Relaxed structures from a DFT study of an adatom of C on free-standing monolayer h-BN

They can include metastable forms and reference structures, such as a clean host or a free molecule. Learned potentials proposed many of the starting structures, and made any amorphous part.

A slab (B81CN81, charge -2), relaxed in HSE06:
163
Lattice="22.4557 0 0 -11.2278 19.4472 0 0 0 16" pbc="T T F"
N 9.986 18.73 7.182
N -4.989 10.084 7.548
N 9.979 1.439 7.604
N 12.475 1.438 7.596
N 14.97 1.438 7.64
B 8.729 2.157 7.623
B 11.23 2.157 7.595
B 13.733 2.154 7.609
N 8.731 3.6 7.616
N 11.228 3.6 7.587
N 13.724 3.6 7.595
N 16.22 3.601 7.64
B 7.479 4.318 7.633
B 9.979 4.319 7.594
B 12.48 4.318 7.581
B 14.981 4.315 7.602
B 17.477 4.314 7.649
N -2.496 5.773 7.645
N 7.483 5.761 7.616
N 9.979 5.761 7.584
N 12.476 5.761 7.567
N 14.971 5.762 7.576
N 17.466 5.766 7.606
B -3.74 6.481 7.607
B -1.248 6.483 7.638
B 3.737 6.479 7.647
B 6.232 6.481 7.624
B 8.73 6.483 7.594
B 11.229 6.483 7.571
B 13.727 6.481 7.563
B 16.223 6.479 7.577
N -3.743 7.928 7.573
N -1.248 7.929 7.597
N 1.246 7.928 7.612
N 3.741 7.924 7.615
N 6.236 7.923 7.605
N 8.732 7.923 7.587
N 11.227 7.923 7.567
N 13.723 7.923 7.554
N 16.218 7.924 7.556
B -4.989 8.643 7.557
B -2.495 8.643 7.574
B -0.001 8.643 7.591
B 2.493 8.643 7.602
B 4.987 8.644 7.602
B 7.483 8.647 7.595
B 9.98 8.649 7.581
B 12.476 8.647 7.563
B 14.972 8.644 7.553
N -2.495 10.086 7.555
N -0.001 10.086 7.567
N 2.492 10.084 7.579
N 4.987 10.083 7.589
N 7.483 10.084 7.596
N 9.98 10.085 7.594
N 12.476 10.084 7.575
N 14.972 10.083 7.556
B -6.237 10.805 7.557
B -3.743 10.804 7.551
B -1.248 10.804 7.556
B 1.246 10.804 7.567
B 3.741 10.804 7.58
B 6.236 10.809 7.596
B 8.732 10.816 7.609
B 11.227 10.816 7.601
B 13.723 10.809 7.577
N -6.234 12.242 7.573
N -3.741 12.243 7.554
N -1.248 12.244 7.55
N 1.244 12.243 7.557
N 3.737 12.241 7.576
N 6.232 12.243 7.607
N 8.73 12.246 7.64
N 11.229 12.246 7.64
N 13.726 12.243 7.605
B -7.485 12.967 7.606
B -4.99 12.964 7.573
B -2.496 12.964 7.556
B -0.001 12.964 7.554
B 2.493 12.964 7.567
B 4.988 12.967 7.598
B 7.484 12.978 7.642
B 12.475 12.978 7.648
N -7.476 14.399 7.644
N -4.985 14.401 7.596
N -2.494 14.403 7.566
N -0.003 14.403 7.557
N 2.488 14.401 7.571
N 4.979 14.399 7.614
B -6.238 15.125 7.637
B -3.743 15.124 7.591
B -1.249 15.124 7.566
B 1.246 15.124 7.567
B 3.741 15.125 7.599
N -3.739 16.563 7.612
N -1.249 16.563 7.578
N 1.242 16.562 7.576
N 3.732 16.56 7.614
B -2.497 17.284 7.601
B 0 17.284 7.58
B 2.496 17.283 7.598
N -2.495 18.724 7.614
N -0.002 18.724 7.588
N 2.491 18.723 7.607
B -3.748 19.443 7.646
B -1.249 19.444 7.602
B 1.251 19.443 7.596
B 3.754 19.44 7.642
N 4.989 1.438 7.725
N 7.484 1.438 7.651
N 17.465 1.44 7.743
B 16.238 2.148 7.675
B 6.226 2.154 7.682
N 3.74 3.602 7.725
N 6.235 3.6 7.669
N 18.714 3.609 7.703
B -2.492 4.32 7.702
B -0.004 4.32 7.731
B 2.483 4.315 7.721
B 4.979 4.315 7.683
N -0.001 5.773 7.672
N 2.493 5.766 7.673
N 4.988 5.762 7.651
B 1.244 6.482 7.653
B 9.979 12.989 7.675
N 7.476 14.402 7.681
N 9.979 14.405 7.742
N 12.483 14.402 7.702
B -8.733 15.129 7.702
B 6.236 15.129 7.666
N -6.228 16.56 7.671
N 6.219 16.555 7.702
B -7.488 17.283 7.73
B -4.992 17.283 7.652
B 4.992 17.283 7.666
N -4.988 18.723 7.673
N 4.983 18.72 7.682
B -6.25 19.44 7.72
N 2.494 1.44 7.818
B 1.216 2.144 7.825
B 3.721 2.148 7.759
B 18.742 2.144 7.771
B 21.207 2.158 7.84
N -1.249 3.621 7.756
N 1.245 3.61 7.759
B 8.73 15.159 7.755
B 11.228 15.159 7.77
N -8.716 16.555 7.755
N 8.711 16.557 7.835
B 7.486 17.287 7.796
B 12.472 17.286 7.84
N -7.479 18.72 7.759
N 7.467 18.712 7.835
B -8.762 19.428 7.825
B 6.266 19.428 7.755
N -0.005 1.461 7.888
N 19.962 1.461 7.859
N 11.246 16.557 7.858
N -9.965 18.712 7.887
B 9.978 17.386 7.974
B 8.818 19.395 7.974
B 11.137 19.395 8
C 9.969 18.72 8.818

A slab (B81CN81, charge +2), relaxed in r2SCAN+rVV10:
163
Lattice="22.4948 0 0 -11.2474 19.4811 0 0 0 16" pbc="T T F"
B 12.497 0.004 7.042
N 10 1.446 7.042
N 12.497 1.446 7.022
N 14.994 1.446 7.038
B 11.25 2.169 7.018
B 13.744 2.169 7.016
B 16.236 2.171 7.049
N 8.751 3.61 7.025
N 11.248 3.61 6.998
N 13.746 3.61 6.998
N 16.243 3.61 7.024
B 7.508 4.337 7.035
B 10.003 4.333 7.001
B 12.497 4.331 6.989
B 14.992 4.333 7.001
B 17.486 4.337 7.036
N 7.501 5.774 7.012
N 9.999 5.773 6.988
N 12.497 5.773 6.981
N 14.995 5.773 6.99
N 17.494 5.774 7.016
B 6.255 6.499 7.022
B 8.752 6.495 6.996
B 11.248 6.493 6.984
B 13.746 6.493 6.985
B 16.242 6.495 7
B 18.739 6.499 7.027
N -3.75 7.938 7.02
N -1.251 7.938 7.038
N 1.25 7.937 7.047
N 3.75 7.938 7.033
N 6.25 7.938 7.012
N 8.749 7.937 6.997
N 11.248 7.936 6.991
N 13.747 7.936 6.994
N 16.245 7.937 7.003
B -5 8.657 7.017
B -2.501 8.66 7.03
B -0.001 8.662 7.039
B 2.501 8.662 7.036
B 5.001 8.66 7.022
B 7.5 8.657 7.008
B 9.998 8.654 7.002
B 12.497 8.652 7.003
B 14.996 8.654 7.008
N -4.999 10.101 7.036
N -2.5 10.103 7.036
N 0 10.103 7.036
N 2.5 10.103 7.032
N 4.999 10.103 7.027
N 7.498 10.101 7.025
N 9.998 10.099 7.028
N 12.497 10.099 7.033
N 14.997 10.099 7.035
B -3.749 10.821 7.049
B -1.25 10.824 7.042
B 1.25 10.824 7.037
B 3.749 10.824 7.035
B 6.248 10.821 7.037
B 8.746 10.814 7.044
N 1.25 12.268 7.046
N 3.75 12.268 7.048
B 7.517 0.009 7.134
B 10.005 0.005 7.065
B 14.989 0.005 7.06
B 17.477 0.009 7.126
N 7.503 1.447 7.101
N 17.491 1.447 7.096
B 6.269 2.178 7.125
B 8.759 2.171 7.053
B 18.725 2.178 7.121
N -1.255 3.617 7.149
N 3.755 3.617 7.149
N 6.253 3.612 7.079
N 18.741 3.612 7.079
B -0.008 4.347 7.15
B 2.507 4.347 7.149
B 5.014 4.344 7.09
B 19.981 4.344 7.091
N -2.503 5.776 7.055
N -0.001 5.774 7.092
N 2.501 5.774 7.091
N 5.002 5.776 7.052
B -1.255 6.501 7.06
B 1.25 6.502 7.077
B 3.754 6.501 7.056
B 11.246 10.81 7.053
B 13.749 10.81 7.057
B 16.248 10.814 7.055
N -6.247 12.261 7.099
N -3.75 12.267 7.078
N -1.251 12.268 7.057
N 6.25 12.267 7.065
N 8.746 12.261 7.087
N 11.247 12.261 7.107
N 13.748 12.261 7.112
B -4.995 12.979 7.112
B -2.498 12.986 7.08
B 0 12.99 7.057
B 2.499 12.99 7.052
B 4.997 12.986 7.068
B 7.494 12.979 7.098
B 9.991 12.966 7.128
B 12.497 12.961 7.148
B 15.003 12.966 7.137
N -2.501 14.433 7.103
N -0.001 14.433 7.068
N 2.5 14.433 7.063
N 5 14.433 7.091
N 7.499 14.431 7.147
B -3.742 15.151 7.144
B -1.246 15.154 7.087
B 1.25 15.154 7.065
B 3.746 15.154 7.079
B 6.241 15.151 7.131
N -1.25 16.598 7.09
N 1.25 16.598 7.065
N 3.749 16.598 7.082
N 6.248 16.598 7.149
B -2.491 17.32 7.118
B 0.002 17.32 7.069
B 2.497 17.32 7.065
B 4.99 17.32 7.108
N -2.496 18.763 7.104
N 0.001 18.762 7.056
N 2.498 18.762 7.053
N 4.995 18.763 7.096
N 5.007 1.449 7.205
N 19.988 1.449 7.201
B 3.784 2.199 7.226
B 21.211 2.199 7.224
N 1.25 3.612 7.208
N -7.493 14.419 7.211
N -5 14.431 7.161
N 9.992 14.419 7.201
N 12.497 14.421 7.236
B -6.238 15.137 7.224
B 8.737 15.137 7.211
N -3.749 16.598 7.161
B -4.979 17.319 7.22
B 7.479 17.319 7.209
N -4.99 18.763 7.205
N 7.49 18.763 7.196
B 5.041 0.017 7.263
B 19.953 0.017 7.256
B 1.25 2.204 7.317
B 11.232 15.102 7.274
B 13.762 15.102 7.28
N -6.247 16.596 7.288
N 8.746 16.596 7.277
N -0.007 1.465 7.353
N 2.507 1.465 7.354
N -8.731 16.572 7.425
N 11.23 16.572 7.419
B -7.464 17.305 7.394
B 9.963 17.305 7.386
N -7.481 18.763 7.41
N 9.981 18.762 7.405
B 2.635 0.091 7.48
B 22.359 0.091 7.477
B 12.496 17.133 7.58
N -9.997 18.811 7.85
C -9.998 18.281 9.019

A slab (B81CN81, charge +2), relaxed in rev-vdW-DF2:
163
Lattice="22.5838 0 0 -11.2919 19.5581 0 0 0 16" pbc="T T F"
B 0.001 0.001 7.19
N 10.14 18.893 7.949
B 2.543 0.038 8.03
B 20.041 0.038 8.025
N 0 1.331 7.952
B 1.304 2.183 8.03
B 21.28 2.183 8.027
N -1.25 3.593 8.042
N 1.25 3.593 8.044
B 0 4.347 8.047
N 11.292 16.647 8.049
N -8.806 16.679 8.039
N 8.806 16.679 8.036
B 10.054 17.337 8.024
B 12.53 17.337 8.025
B -7.527 17.385 8.046
B 7.527 17.385 8.041
N -7.556 18.844 8.043
N 7.556 18.844 8.038
N -10.14 18.893 7.951
B 5.029 0.011 8.07
B 7.533 0.005 8.089
B 10.039 0.003 8.094
B 12.545 0.003 8.091
B 15.051 0.005 8.082
B 17.555 0.011 8.063
N 10.038 1.45 8.096
N 12.546 1.45 8.093
N 2.522 1.456 8.057
N 5.023 1.452 8.085
N 7.53 1.451 8.094
N 15.054 1.451 8.086
N 17.561 1.452 8.077
N 20.062 1.456 8.052
B 3.8 2.194 8.082
B 6.291 2.182 8.094
B 8.79 2.178 8.097
B 11.292 2.176 8.095
B 13.794 2.178 8.091
B 16.293 2.182 8.085
B 18.784 2.194 8.075
N 3.769 3.624 8.085
N 6.277 3.624 8.098
N 8.784 3.623 8.099
N 11.292 3.623 8.096
N 13.799 3.623 8.093
N 16.307 3.624 8.089
N 18.815 3.624 8.077
B 2.524 4.35 8.071
B 10.04 4.349 8.097
B 12.543 4.349 8.094
B 20.06 4.35 8.065
B 5.035 4.357 8.094
B 7.538 4.352 8.099
B 15.046 4.352 8.092
B 17.549 4.357 8.085
N -2.509 5.783 8.074
N 0 5.774 8.065
N 2.509 5.783 8.078
N 5.021 5.795 8.094
N 7.53 5.796 8.098
N 10.038 5.795 8.096
N 12.546 5.795 8.093
N 15.054 5.796 8.091
N 17.562 5.795 8.086
B -1.258 6.518 8.074
B 1.258 6.518 8.076
B 3.771 6.521 8.089
B 6.281 6.524 8.096
B 8.787 6.521 8.096
B 11.292 6.519 8.094
B 13.797 6.521 8.092
B 16.303 6.524 8.089
B 18.813 6.521 8.083
N -3.764 7.963 8.088
N -1.255 7.957 8.085
N 1.255 7.957 8.086
N 3.764 7.963 8.092
N 6.274 7.968 8.094
N 8.783 7.968 8.093
N 11.292 7.967 8.092
N 13.8 7.968 8.09
N 16.309 7.968 8.09
B -2.512 8.691 8.09
B 0 8.69 8.089
B 2.512 8.691 8.092
B 5.022 8.692 8.093
B 7.531 8.691 8.093
B 10.038 8.688 8.091
B 12.546 8.688 8.09
B 15.053 8.691 8.09
B 17.562 8.692 8.09
N -5.02 10.14 8.091
N -2.51 10.137 8.095
N 0 10.135 8.096
N 2.51 10.137 8.095
N 5.02 10.14 8.092
N 7.529 10.14 8.089
N 10.037 10.139 8.088
N 12.546 10.139 8.088
N 15.055 10.14 8.088
B -3.766 10.865 8.094
B -1.255 10.865 8.098
B 1.255 10.865 8.098
B 3.766 10.865 8.094
B 6.275 10.863 8.089
B 8.783 10.857 8.087
B 11.292 10.854 8.087
B 13.801 10.857 8.086
B 16.309 10.863 8.089
N -6.278 12.317 8.086
N -3.768 12.316 8.094
N -1.256 12.314 8.1
N 1.256 12.314 8.099
N 3.768 12.316 8.092
N 6.278 12.317 8.084
N 8.784 12.312 8.081
N 11.292 12.31 8.083
N 13.8 12.312 8.082
B -5.021 13.037 8.088
B -2.511 13.039 8.097
B 0 13.039 8.1
B 2.511 13.039 8.095
B 5.021 13.037 8.085
B 7.53 13.032 8.078
B 10.036 13.019 8.08
B 12.548 13.019 8.081
B 15.054 13.032 8.08
N -7.538 14.494 8.071
N -5.028 14.493 8.083
N -2.514 14.49 8.095
N 0 14.489 8.099
N 2.514 14.49 8.092
N 5.028 14.493 8.079
N 7.538 14.494 8.068
N 10.038 14.482 8.072
N 12.546 14.482 8.073
B -6.276 15.209 8.072
B -3.766 15.213 8.088
B -1.255 15.213 8.097
B 1.255 15.213 8.095
B 3.766 15.213 8.083
B 6.276 15.209 8.067
B 8.787 15.197 8.06
B 11.292 15.171 8.071
B 13.797 15.197 8.062
N -6.291 16.671 8.063
N -3.773 16.666 8.085
N -1.258 16.663 8.095
N 1.258 16.663 8.092
N 3.773 16.666 8.079
N 6.291 16.671 8.057
B -5.018 17.389 8.075
B -2.509 17.388 8.091
B 0 17.387 8.094
B 2.509 17.388 8.087
B 5.018 17.389 8.069
N -5.029 18.839 8.078
N -2.513 18.836 8.092
N 0 18.836 8.093
N 2.513 18.836 8.087
N 5.029 18.839 8.07
C -0.001 -0.001 8.81

A slab (B81CN81, charge +1, net moment 1 μB), relaxed in rev-vdW-DF2:
163
Lattice="22.5838 0 0 -11.2919 19.5581 0 0 0 16" pbc="T T F"
B 12.546 0.002 7.042
B 15.051 0.002 7.049
N 10.039 1.45 7.043
N 12.547 1.449 7.035
N 15.055 1.45 7.04
B 11.294 2.175 7.035
B 13.799 2.175 7.034
B 16.304 2.177 7.045
N 8.785 3.623 7.043
N 11.293 3.622 7.03
N 13.801 3.622 7.029
N 16.31 3.622 7.038
B 10.041 4.348 7.034
B 12.547 4.347 7.027
B 15.053 4.348 7.031
B 17.559 4.35 7.046
N 7.53 5.796 7.045
N 10.039 5.795 7.031
N 12.547 5.795 7.026
N 15.056 5.795 7.029
N 17.564 5.795 7.041
B 8.786 6.52 7.037
B 11.293 6.519 7.029
B 13.8 6.519 7.028
B 16.308 6.52 7.035
N -3.765 7.968 7.049
N 6.275 7.969 7.05
N 8.784 7.968 7.038
N 11.293 7.967 7.032
N 13.801 7.967 7.031
N 16.31 7.967 7.037
B -5.02 8.692 7.044
B 7.53 8.691 7.045
B 10.038 8.689 7.037
B 12.547 8.688 7.034
B 15.055 8.689 7.037
N -5.019 10.14 7.049
N 7.528 10.14 7.05
N 10.037 10.139 7.045
N 12.547 10.138 7.044
N 15.056 10.139 7.045
N 0.001 18.835 7.048
N 2.509 18.834 7.047
B 5.043 0.01 7.143
B 7.539 0.005 7.079
B 10.042 0.002 7.051
B 17.554 0.003 7.075
B 20.048 0.007 7.14
N 17.563 1.45 7.062
N 20.073 1.45 7.114
N 5.024 1.453 7.121
N 7.532 1.451 7.068
B 3.786 2.192 7.143
B 6.287 2.181 7.084
B 8.79 2.177 7.05
B 18.807 2.181 7.077
B 21.309 2.193 7.141
N -1.257 3.625 7.109
N 3.769 3.628 7.112
N 6.277 3.625 7.069
N 18.818 3.623 7.063
B -0.003 4.355 7.125
B 2.517 4.356 7.124
B 5.029 4.355 7.081
B 7.535 4.351 7.051
B 20.066 4.355 7.077
N -2.511 5.796 7.066
N 0 5.793 7.097
N 2.511 5.795 7.096
N 5.022 5.797 7.068
B -1.257 6.523 7.075
B 1.256 6.523 7.091
B 3.768 6.524 7.076
B 6.278 6.523 7.053
B 18.816 6.522 7.051
N -1.255 7.967 7.065
N 1.255 7.967 7.074
N 3.765 7.968 7.065
B -2.511 8.693 7.056
B -0.001 8.694 7.067
B 2.51 8.694 7.067
B 5.021 8.693 7.056
N -2.51 10.141 7.055
N 0 10.141 7.061
N 2.509 10.141 7.061
N 5.019 10.141 7.056
B -3.765 10.864 7.055
B -1.255 10.866 7.059
B 1.254 10.866 7.061
B 3.764 10.865 7.059
B 6.273 10.863 7.056
B 8.782 10.859 7.054
B 11.292 10.857 7.052
B 13.801 10.857 7.051
B 16.311 10.861 7.053
N -6.274 12.312 7.067
N -3.766 12.315 7.063
N -1.256 12.315 7.06
N 1.254 12.315 7.06
N 3.764 12.314 7.061
N 6.274 12.314 7.065
N 8.782 12.311 7.069
N 11.291 12.309 7.07
N 13.801 12.31 7.07
B -5.018 13.035 7.073
B -2.509 13.038 7.065
B 0 13.039 7.06
B 2.509 13.039 7.061
B 5.018 13.037 7.066
B 7.526 13.033 7.076
B 10.035 13.025 7.082
B 12.546 13.023 7.086
B 15.057 13.027 7.08
N -7.528 14.483 7.11
N -5.022 14.488 7.091
N -2.512 14.489 7.07
N -0.001 14.488 7.06
N 2.51 14.488 7.061
N 5.02 14.488 7.073
N 7.529 14.486 7.095
N 10.035 14.48 7.113
N 12.546 14.48 7.123
B -6.271 15.205 7.118
B -3.763 15.211 7.085
B -1.254 15.212 7.064
B 1.254 15.212 7.058
B 3.762 15.212 7.066
B 6.27 15.209 7.089
B 8.778 15.201 7.124
B 11.286 15.183 7.145
B 13.804 15.186 7.144
N -6.278 16.663 7.149
N -3.766 16.663 7.09
N -1.256 16.662 7.062
N 1.254 16.661 7.054
N 3.764 16.661 7.063
N 6.274 16.661 7.095
B -5.011 17.386 7.117
B -2.506 17.387 7.072
B 0.001 17.386 7.054
B 2.508 17.386 7.054
B 5.014 17.386 7.073
B 7.519 17.383 7.123
N -5.014 18.836 7.109
N -2.507 18.835 7.065
N 5.017 18.835 7.064
N 7.524 18.834 7.107
N -0.003 1.455 7.233
N 2.518 1.461 7.213
B 1.263 2.194 7.219
N 1.256 3.621 7.162
N 11.286 16.648 7.216
N -8.783 16.652 7.22
N 8.784 16.66 7.161
B -7.516 17.378 7.205
B 10.023 17.368 7.219
N -7.52 18.838 7.219
N 10.03 18.833 7.23
B 2.586 0.05 7.295
B 22.496 0.05 7.312
B 12.541 17.294 7.297
N -10.011 18.819 7.58
C -10.216 18.939 8.974

A slab (B81CN81, net moment 2 μB), relaxed in rev-vdW-DF2:
163
Lattice="22.5838 0 0 -11.2919 19.5581 0 0 0 16" pbc="T T F"
B 7.529 0 0.039
B 10.037 0 0.036
B 12.544 0.001 0.036
B 15.051 0.002 0.04
N 7.529 1.449 0.04
N 10.037 1.449 0.035
N 12.545 1.449 0.034
N 15.054 1.45 0.036
B 6.274 2.173 0.048
B 8.782 2.173 0.037
B 11.291 2.174 0.034
B 13.799 2.174 0.033
B 16.307 2.176 0.04
N 6.274 3.622 0.045
N 8.783 3.622 0.037
N 11.291 3.622 0.034
N 13.8 3.623 0.031
N 16.309 3.623 0.032
N 18.818 3.625 0.043
B -2.509 4.348 0.044
B 5.019 4.347 0.047
B 7.528 4.346 0.039
B 10.037 4.346 0.035
B 12.545 4.347 0.032
B 15.054 4.348 0.03
B 17.563 4.349 0.032
N -2.509 5.796 0.028
N 0 5.797 0.036
N 2.51 5.797 0.037
N 5.019 5.796 0.037
N 7.528 5.795 0.036
N 10.037 5.795 0.035
N 12.546 5.795 0.032
N 15.055 5.796 0.027
N 17.564 5.796 0.025
B -3.764 6.52 0.025
B -1.254 6.52 0.03
B 1.256 6.521 0.034
B 3.765 6.52 0.035
B 6.273 6.519 0.035
B 8.782 6.519 0.035
B 11.291 6.519 0.033
B 13.801 6.52 0.029
B 16.31 6.52 0.026
N -3.764 7.969 0.024
N -1.255 7.969 0.026
N 1.255 7.969 0.029
N 3.764 7.969 0.031
N 6.273 7.968 0.032
N 8.783 7.968 0.033
N 11.292 7.968 0.032
N 13.801 7.968 0.029
N 16.31 7.969 0.025
B -5.019 8.693 0.026
B -2.509 8.693 0.026
B 0 8.693 0.029
B 2.51 8.693 0.031
B 5.019 8.692 0.032
B 7.528 8.691 0.033
B 10.037 8.691 0.032
B 12.546 8.692 0.03
B 15.056 8.692 0.027
N -5.018 10.141 0.027
N -2.509 10.142 0.029
N 0 10.142 0.031
N 2.509 10.142 0.032
N 5.018 10.141 0.033
N 7.528 10.14 0.032
N 10.037 10.14 0.032
N 12.547 10.14 0.029
N 15.056 10.141 0.027
B -6.273 10.866 0.027
B -3.764 10.866 0.029
B -1.254 10.866 0.032
B 1.255 10.866 0.034
B 3.764 10.865 0.034
B 6.273 10.863 0.034
B 8.782 10.863 0.033
B 11.292 10.863 0.031
B 13.802 10.865 0.028
N -6.273 12.314 0.028
N -3.764 12.314 0.031
N -1.254 12.315 0.035
N 1.255 12.315 0.037
N 3.764 12.314 0.037
N 6.272 12.312 0.036
N 8.782 12.312 0.036
N 11.292 12.312 0.034
N 13.802 12.313 0.029
B -7.527 13.038 0.03
B -5.018 13.039 0.03
B -2.509 13.039 0.034
B 0 13.039 0.037
B 2.509 13.038 0.038
B 5.018 13.037 0.039
B 7.527 13.034 0.039
B 10.038 13.034 0.041
B 12.548 13.036 0.036
N -7.527 14.487 0.034
N -5.018 14.487 0.032
N -2.509 14.487 0.035
N 0 14.488 0.038
N 2.509 14.488 0.04
N 5.018 14.487 0.043
N 7.526 14.483 0.048
N 12.548 14.485 0.047
B -8.781 15.211 0.049
B -6.272 15.212 0.036
B -3.763 15.212 0.034
B -1.254 15.212 0.037
B 1.254 15.212 0.04
B 3.763 15.211 0.043
N -6.271 16.66 0.043
N -3.763 16.66 0.035
N -1.254 16.66 0.037
N 1.254 16.661 0.039
N 3.763 16.661 0.044
B -5.017 17.385 0.04
B -2.509 17.385 0.036
B -0.001 17.385 0.037
B 2.508 17.385 0.04
N -5.016 18.834 0.042
N -2.509 18.834 0.036
N -0.001 18.834 0.036
N 2.507 18.834 0.037
N 5.013 18.834 0.048
B 2.517 0 0.132
B 5.022 0 0.059
B 17.553 0.004 0.065
N 5.02 1.449 0.063
N 2.513 1.451 0.129
N 17.562 1.451 0.055
N 20.071 1.454 0.11
B -1.248 2.178 0.129
B 1.258 2.18 0.13
B 3.765 2.174 0.084
B 18.815 2.179 0.067
N -1.254 3.624 0.067
N 1.257 3.627 0.07
N 3.765 3.623 0.061
B 0.002 4.349 0.059
B 2.511 4.349 0.055
N 10.037 14.484 0.057
B 6.272 15.209 0.052
B 8.78 15.2 0.065
B 11.295 15.205 0.07
N -8.781 16.66 0.072
N 6.273 16.66 0.063
N 8.778 16.651 0.095
N 11.295 16.654 0.112
B -10.029 17.388 0.132
B -7.525 17.386 0.064
B 5.016 17.385 0.052
B 7.523 17.382 0.09
N -7.522 18.833 0.074
N 7.517 18.835 0.095
B 20.035 0.021 0.159
N 0.005 1.465 0.191
B 10.036 17.34 0.159
N -10.021 18.83 0.193
N 10.008 18.817 0.276
B 0.038 0.022 0.411
C 10.38 19.033 1.826

A slab (B81CN81, charge -1, net moment 1 μB), relaxed in rev-vdW-DF2:
163
Lattice="22.5838 0 0 -11.2919 19.5581 0 0 0 16" pbc="T T F"
N 10.03 18.83 7.188
B 7.526 -0.002 7.409
B 10.038 -0.001 7.435
N 2.506 1.447 7.428
N 5.017 1.447 7.409
N 7.527 1.448 7.416
B 3.756 2.168 7.414
B 6.269 2.171 7.412
B 8.782 2.172 7.444
N 3.762 3.621 7.41
N 6.272 3.621 7.418
B 2.504 4.344 7.423
B 5.014 4.344 7.413
B 7.526 4.345 7.447
N 2.508 5.796 7.412
N 5.018 5.795 7.417
B 1.252 6.519 7.421
B 3.761 6.518 7.411
B 6.272 6.519 7.445
N 1.254 7.97 7.406
N 3.763 7.968 7.41
B -0.001 8.693 7.417
B 2.508 8.693 7.402
B 5.018 8.693 7.436
N -2.509 10.142 7.448
N -0.001 10.142 7.4
N 2.508 10.141 7.398
N 5.017 10.141 7.446
B -1.255 10.866 7.413
B 1.254 10.866 7.393
B 3.764 10.866 7.422
N -3.763 12.314 7.447
N -1.255 12.314 7.396
N 1.253 12.314 7.389
N 3.761 12.313 7.43
B -2.51 13.038 7.412
B 0 13.039 7.388
B 2.509 13.039 7.41
N -5.016 14.485 7.45
N -2.509 14.486 7.399
N -0.001 14.486 7.388
N 2.506 14.486 7.422
B -3.764 15.211 7.415
B -1.255 15.211 7.391
B 1.255 15.212 7.41
N -3.763 16.659 7.405
N -1.255 16.66 7.397
N 1.252 16.659 7.429
B -5.02 17.383 7.42
B -2.51 17.384 7.4
B 0.001 17.384 7.421
N -5.018 18.832 7.41
N -2.509 18.833 7.408
N -0.001 18.833 7.445
B -6.278 19.554 7.422
B 11.287 19.556 7.448
B 12.549 -0.002 7.494
N 10.037 1.448 7.458
N 12.546 1.448 7.526
N -0.004 1.455 7.488
B 1.243 2.169 7.458
B 11.294 2.171 7.504
N -1.255 3.632 7.539
N 1.253 3.625 7.452
N 8.782 3.621 7.464
N 11.292 3.621 7.53
B -0.005 4.346 7.478
B 10.038 4.345 7.508
N -2.51 5.802 7.535
N -0.001 5.8 7.452
N 7.527 5.795 7.464
N 10.037 5.795 7.531
B -1.256 6.52 7.479
B 8.782 6.52 7.508
N -3.764 7.972 7.522
N -1.255 7.971 7.451
N 6.273 7.968 7.459
N 8.782 7.968 7.531
B -5.018 8.693 7.542
B -2.51 8.693 7.474
B 7.527 8.695 7.505
N -5.018 10.142 7.518
N 7.527 10.141 7.527
B -6.273 10.866 7.541
B -3.764 10.866 7.471
B 6.273 10.869 7.495
N -6.27 12.313 7.522
N 6.271 12.313 7.514
B -5.018 13.038 7.473
B 5.018 13.04 7.479
N -7.522 14.484 7.533
N 5.013 14.484 7.496
B -6.273 15.21 7.477
B 3.764 15.212 7.469
N -8.774 16.655 7.538
N -6.27 16.657 7.451
N 3.758 16.658 7.496
B -7.531 17.381 7.476
B 2.511 17.384 7.478
N -10.034 18.827 7.488
N -7.526 18.831 7.451
N 2.507 18.832 7.513
B -8.792 19.55 7.457
N 15.055 1.448 7.61
B 13.807 2.17 7.579
B 21.316 2.174 7.591
N 13.801 3.622 7.597
N 16.311 3.624 7.643
N 18.821 3.63 7.632
B -2.51 4.348 7.573
B 12.549 4.344 7.572
B 15.061 4.343 7.62
B 17.57 4.345 7.626
N 12.546 5.795 7.587
N 15.056 5.796 7.612
N 17.566 5.799 7.595
B -3.764 6.52 7.553
B 11.292 6.52 7.569
B 13.803 6.519 7.602
B 16.312 6.519 7.598
N 11.292 7.968 7.587
N 13.802 7.968 7.603
N 16.311 7.97 7.58
B 10.037 8.696 7.573
B 12.547 8.694 7.602
B 15.057 8.693 7.59
N 10.037 10.141 7.597
N 12.547 10.141 7.612
N 15.058 10.141 7.58
B 8.782 10.872 7.579
B 11.292 10.871 7.62
B 13.802 10.868 7.598
N 8.781 12.314 7.61
N 11.294 12.314 7.643
N 13.805 12.313 7.594
B -7.527 13.039 7.552
B 7.527 13.045 7.576
B 12.547 13.043 7.625
N 7.522 14.484 7.602
N 12.554 14.484 7.631
B -8.782 15.21 7.572
B 6.273 15.213 7.56
N 6.263 16.655 7.585
B 5.02 17.384 7.56
B 12.541 17.373 7.591
N 5.012 18.831 7.602
B 3.769 19.554 7.576
N 17.564 1.451 7.706
N 20.079 1.474 7.744
B 16.322 2.167 7.657
B 18.834 2.169 7.701
B 10.037 13.052 7.657
N 10.039 14.486 7.706
B 8.78 15.229 7.681
B 11.295 15.227 7.701
N 8.767 16.648 7.728
N 11.316 16.652 7.744
B 7.528 17.385 7.682
N 7.51 18.827 7.728
B 6.287 19.547 7.681
B 10.045 17.431 7.893
B 8.826 19.542 7.893
C 9.884 18.745 8.812
